Relaxed structures from a DFT study of these cases:
- Cl in place of one Si atom in the top plane of the Si-terminated IrSi(011) surface; axes b < a < c
- Cl in place of one Si atom 1.5 Å below the Si-terminated IrSi(011) surface; axes b < a < c
- Cl in place of one Si atom 2.7 Å below the Si-terminated IrSi(011) surface; axes b < a < c
- Cl in place of one Si atom 4.5 Å below the Si-terminated IrSi(011) surface; axes b < a < c

They can include metastable forms, forms that only their symmetry keeps from distorting, and reference structures, such as a clean host or a free molecule. Many lattices were held, and may come from another functional. Learned potentials proposed many of the starting structures, and made any amorphous part.

A slab (1 Cl, 32 Ir and 31 Si atoms), relaxed in rev-vdW-DF2 with the first 20 atoms held:
64
Lattice="9.0045 0 0 -2.1388 8.7468 0 0 0 24.1" pbc="T T F"
Si 1.628 0.965 5.5
Si 7.384 2.563 5.5
Si 5.061 5.339 5.5
Si 1.812 6.936 5.5
Ir 3.87 0.513 6.288
Ir 8.356 0.492 6.288
Ir 2.784 4.865 6.288
Ir 7.303 4.887 6.288
Ir 0.675 2.987 6.55
Ir 5.194 3.008 6.55
Ir -0.377 7.381 6.55
Ir 4.108 7.36 6.55
Si 6.166 0.937 7.338
Si 2.918 2.535 7.338
Si 0.594 5.311 7.338
Si 6.351 6.908 7.338
Si 2.835 0.018 8.418
Si 8.591 1.615 8.418
Si 6.268 4.391 8.418
Si 3.02 5.989 8.418
Ir -0.471 3.93 9.24
Ir 3.994 3.911 9.236
Ir 2.969 8.301 9.248
Ir -1.57 8.288 9.256
Ir 6.421 2.064 9.442
Ir 1.886 2.017 9.485
Ir 0.852 6.437 9.485
Ir 5.324 6.407 9.479
Si 4.158 1.59 10.196
Si 1.784 4.326 10.235
Si -1.414 5.973 10.214
Si 7.375 0.002 10.256
Si 7.434 3.483 11.335
Si 4.14 5.136 11.317
Si 1.833 7.891 11.335
Si 0.731 0.707 11.36
Ir 5.128 3.036 12.011
Ir 4.067 7.449 12.13
Ir 3.008 1.173 12.241
Ir 0.655 3.039 12.191
Ir 6.429 5.531 12.235
Ir -0.412 7.37 12.194
Ir 1.939 5.572 12.283
Ir 7.539 1.193 12.351
Si 2.956 3.498 13.074
Si 6.37 7.845 13.078
Si 5.242 0.775 13.164
Si -0.359 5.024 13.151
Si 5.343 4.138 14.193
Si 2.965 6.872 14.231
Si -0.141 8.572 14.276
Si -0.376 2.628 14.474
Ir 1.919 2.093 14.788
Ir 5.296 6.532 14.818
Ir 0.624 6.424 14.865
Ir 6.312 2.026 15.037
Ir 8.764 0.263 15.117
Ir 3.21 4.56 15.127
Ir 7.466 4.583 15.149
Ir 4.225 0.168 15.237
Si 4.093 2.514 15.84
Si -1.528 6.898 15.809
Si 4.333 8.466 15.782
Cl 1.556 5.402 16.816

A slab (1 Cl, 32 Ir and 31 Si atoms), relaxed in rev-vdW-DF2 with the first 20 atoms held:
64
Lattice="9.0045 0 0 -2.1388 8.7468 0 0 0 24.1" pbc="T T F"
Si 1.628 0.965 5.5
Si 7.384 2.563 5.5
Si 5.061 5.339 5.5
Si 1.812 6.936 5.5
Ir 3.87 0.513 6.288
Ir 8.356 0.492 6.288
Ir 2.784 4.865 6.288
Ir 7.303 4.887 6.288
Ir 0.675 2.987 6.55
Ir 5.194 3.008 6.55
Ir -0.377 7.381 6.55
Ir 4.108 7.36 6.55
Si 6.166 0.937 7.338
Si 2.918 2.535 7.338
Si 0.594 5.311 7.338
Si 6.351 6.908 7.338
Si 2.835 0.018 8.418
Si 8.591 1.615 8.418
Si 6.268 4.391 8.418
Si 3.02 5.989 8.418
Ir -0.488 3.933 9.234
Ir 4.002 3.926 9.241
Ir -1.572 8.292 9.242
Ir 2.941 8.308 9.218
Ir 0.845 6.429 9.4
Ir 1.886 2.047 9.458
Ir 6.42 2.053 9.451
Ir 5.316 6.415 9.462
Si 4.153 1.597 10.219
Si -1.439 5.941 10.242
Si 1.814 4.385 10.3
Si 5.227 8.723 10.296
Si 0.832 0.651 11.362
Si 7.524 3.404 11.364
Si 4.269 5.009 11.376
Si 1.992 7.751 11.36
Ir -0.334 7.242 11.952
Ir 5.249 2.942 12.146
Ir 3.143 1.064 12.244
Ir 0.749 2.965 12.164
Ir 4.202 7.304 12.253
Ir 7.666 1.053 12.425
Ir 6.601 5.411 12.382
Ir 2.085 5.444 12.472
Si 3.042 3.315 13.237
Si 6.497 7.714 13.185
Si 5.345 0.619 13.252
Si -0.171 5.037 13.264
Si -0.138 2.331 14.339
Si 5.662 3.952 14.312
Si 3.248 6.672 14.396
Cl 0.163 8.431 14.555
Ir 5.593 6.291 15.034
Ir 6.608 1.832 15.125
Ir 2.157 1.981 15.237
Ir 1.025 6.145 15.243
Ir 8.957 0.066 15.28
Ir 3.46 4.419 15.294
Ir 7.87 4.353 15.321
Ir 2.41 8.723 15.436
Si 4.47 2.394 15.939
Si 1.125 3.933 15.941
Si 4.635 8.267 15.928
Si -1.268 6.645 16.103

A slab (1 Cl, 32 Ir and 31 Si atoms), relaxed in rev-vdW-DF2 with the first 20 atoms held:
64
Lattice="9.0045 0 0 -2.1388 8.7468 0 0 0 24.1" pbc="T T F"
Si 1.628 0.965 5.5
Si 7.384 2.563 5.5
Si 5.061 5.339 5.5
Si 1.812 6.936 5.5
Ir 3.87 0.513 6.288
Ir 8.356 0.492 6.288
Ir 2.784 4.865 6.288
Ir 7.303 4.887 6.288
Ir 0.675 2.987 6.55
Ir 5.194 3.008 6.55
Ir -0.377 7.381 6.55
Ir 4.108 7.36 6.55
Si 6.166 0.937 7.338
Si 2.918 2.535 7.338
Si 0.594 5.311 7.338
Si 6.351 6.908 7.338
Si 2.835 0.018 8.418
Si 8.591 1.615 8.418
Si 6.268 4.391 8.418
Si 3.02 5.989 8.418
Ir 3.994 3.891 9.214
Ir -1.574 8.272 9.24
Ir -0.487 3.936 9.254
Ir 2.947 8.307 9.259
Ir 5.314 6.387 9.44
Ir 1.877 2.007 9.457
Ir 6.414 2.058 9.478
Ir 0.851 6.429 9.469
Si 4.133 1.599 10.24
Si 1.801 4.316 10.198
Si 5.243 8.708 10.205
Si -1.428 5.988 10.255
Si 7.389 3.476 11.34
Si 4.165 5.059 11.315
Si 0.728 0.676 11.387
Si 1.799 7.862 11.363
Ir 4.068 7.41 12.018
Ir 0.632 3.033 12.085
Ir 5.118 3.009 12.142
Ir -0.453 7.327 12.125
Ir 1.96 5.539 12.236
Ir 2.99 1.124 12.259
Ir 7.502 1.161 12.274
Ir 6.418 5.493 12.295
Si -0.318 5.069 13.117
Si 6.352 7.787 13.129
Si 5.213 0.655 13.156
Si 2.92 3.452 13.152
Si -0.314 2.39 14.238
Si 3.242 6.72 14.192
Si 5.541 4.063 14.305
Ir 1.985 2.037 14.949
Ir 0.912 6.307 14.853
Ir 6.442 1.897 14.956
Ir 5.538 6.373 15.046
Ir -0.025 0.112 15.1
Ir 3.351 4.518 15.238
Ir 7.785 4.473 15.2
Ir 2.245 8.669 15.245
Si 4.225 2.319 15.734
Si 1.043 4.071 15.731
Si 4.542 8.395 15.759
Si -1.166 6.873 15.969
Cl -1.021 6.889 18.059

A slab (1 Cl, 32 Ir and 31 Si atoms), relaxed in rev-vdW-DF2 with the first 20 atoms held:
64
Lattice="9.0045 0 0 -2.1388 8.7468 0 0 0 24.1" pbc="T T F"
Si 1.628 0.965 5.5
Si 7.384 2.563 5.5
Si 5.061 5.339 5.5
Si 1.812 6.936 5.5
Ir 3.87 0.513 6.288
Ir 8.356 0.492 6.288
Ir 2.784 4.865 6.288
Ir 7.303 4.887 6.288
Ir 0.675 2.987 6.55
Ir 5.194 3.008 6.55
Ir -0.377 7.381 6.55
Ir 4.108 7.36 6.55
Si 6.166 0.937 7.338
Si 2.918 2.535 7.338
Si 0.594 5.311 7.338
Si 6.351 6.908 7.338
Si 2.835 0.018 8.418
Si 8.591 1.615 8.418
Si 6.268 4.391 8.418
Si 3.02 5.989 8.418
Ir -0.505 3.924 9.245
Ir 4.006 3.918 9.245
Ir -1.575 8.29 9.211
Ir 2.932 8.3 9.218
Ir 6.394 2.054 9.448
Ir 5.306 6.436 9.425
Ir 1.9 2.021 9.45
Ir 0.831 6.414 9.486
Si 1.808 4.332 10.225
Si 4.146 1.573 10.263
Si 7.538 5.957 10.325
Si 5.243 8.736 10.291
Si 4.471 5.007 11.306
Si 0.879 0.537 11.377
Si 7.532 3.363 11.374
Si 2.035 7.75 11.366
Ir 0.712 2.907 12.095
Ir 4.25 7.224 12.248
Ir 5.391 2.879 12.283
Ir 2.043 5.504 12.278
Ir -0.258 7.29 12.277
Ir 3.245 0.979 12.389
Ir 7.715 0.964 12.432
Ir 6.67 5.383 12.5
Cl 3.052 3.314 13.072
Si 5.463 0.515 13.258
Si -0.106 4.927 13.252
Si 6.552 7.704 13.305
Si 0.01 2.253 14.364
Si 3.366 6.529 14.422
Si 0.165 8.316 14.444
Si 5.691 3.953 14.509
Ir 6.67 1.788 15.048
Ir 1.116 6.122 15.076
Ir 5.673 6.243 15.203
Ir 2.236 1.82 15.331
Ir -1.008 4.295 15.33
Ir 2.414 8.68 15.335
Ir 0.09 0.005 15.409
Ir 3.562 4.417 15.763
Si -1.069 6.642 15.938
Si 4.655 8.252 15.915
Si 4.501 2.28 15.993
Si 1.253 3.858 15.964

A slab (1 Cl, 32 Ir and 31 Si atoms), relaxed in rev-vdW-DF2 with the first 20 atoms held:
64
Lattice="9.0045 0 0 -2.1388 8.7468 0 0 0 24.1" pbc="T T F"
Si 1.628 0.965 5.5
Si 7.384 2.563 5.5
Si 5.061 5.339 5.5
Si 1.812 6.936 5.5
Ir 3.87 0.513 6.288
Ir 8.356 0.492 6.288
Ir 2.784 4.865 6.288
Ir 7.303 4.887 6.288
Ir 0.675 2.987 6.55
Ir 5.194 3.008 6.55
Ir -0.377 7.381 6.55
Ir 4.108 7.36 6.55
Si 6.166 0.937 7.338
Si 2.918 2.535 7.338
Si 0.594 5.311 7.338
Si 6.351 6.908 7.338
Si 2.835 0.018 8.418
Si 8.591 1.615 8.418
Si 6.268 4.391 8.418
Si 3.02 5.989 8.418
Ir -1.612 8.257 9.087
Ir -0.482 3.918 9.226
Ir 4.003 3.924 9.22
Ir 2.93 8.284 9.226
Ir 1.907 2.051 9.375
Ir 0.802 6.449 9.448
Ir 6.399 2.037 9.468
Ir 5.35 6.376 9.478
Si 1.829 4.374 10.311
Si -1.407 5.955 10.32
Si 5.169 8.682 10.27
Si 4.104 1.555 10.356
Cl 0.97 0.503 11.45
Si 7.646 3.313 11.365
Si 4.403 4.842 11.388
Si 2.072 7.629 11.371
Ir 4.296 7.182 12.184
Ir 5.428 2.824 12.257
Ir 0.813 2.87 12.325
Ir -0.068 7.04 12.338
Ir 7.744 0.921 12.439
Ir 6.712 5.331 12.441
Ir 2.266 5.247 12.486
Ir 3.406 0.876 12.567
Si 5.586 0.469 13.303
Si 3.227 3.224 13.284
Si -0.067 4.849 13.323
Si 6.449 7.513 13.396
Si 5.79 3.858 14.446
Si 3.439 6.57 14.411
Si -0.052 2.197 14.483
Si 0.205 8.231 14.458
Ir 2.275 1.812 15.123
Ir 1.142 6.084 15.134
Ir 6.705 1.704 15.182
Ir 5.706 6.147 15.28
Ir -2.019 8.675 15.347
Ir -0.993 4.245 15.413
Ir 3.558 4.31 15.373
Ir 2.447 8.616 15.361
Si 4.522 2.222 15.952
Si 1.276 3.811 15.955
Si -1.032 6.594 15.968
Si 4.682 8.166 16.008
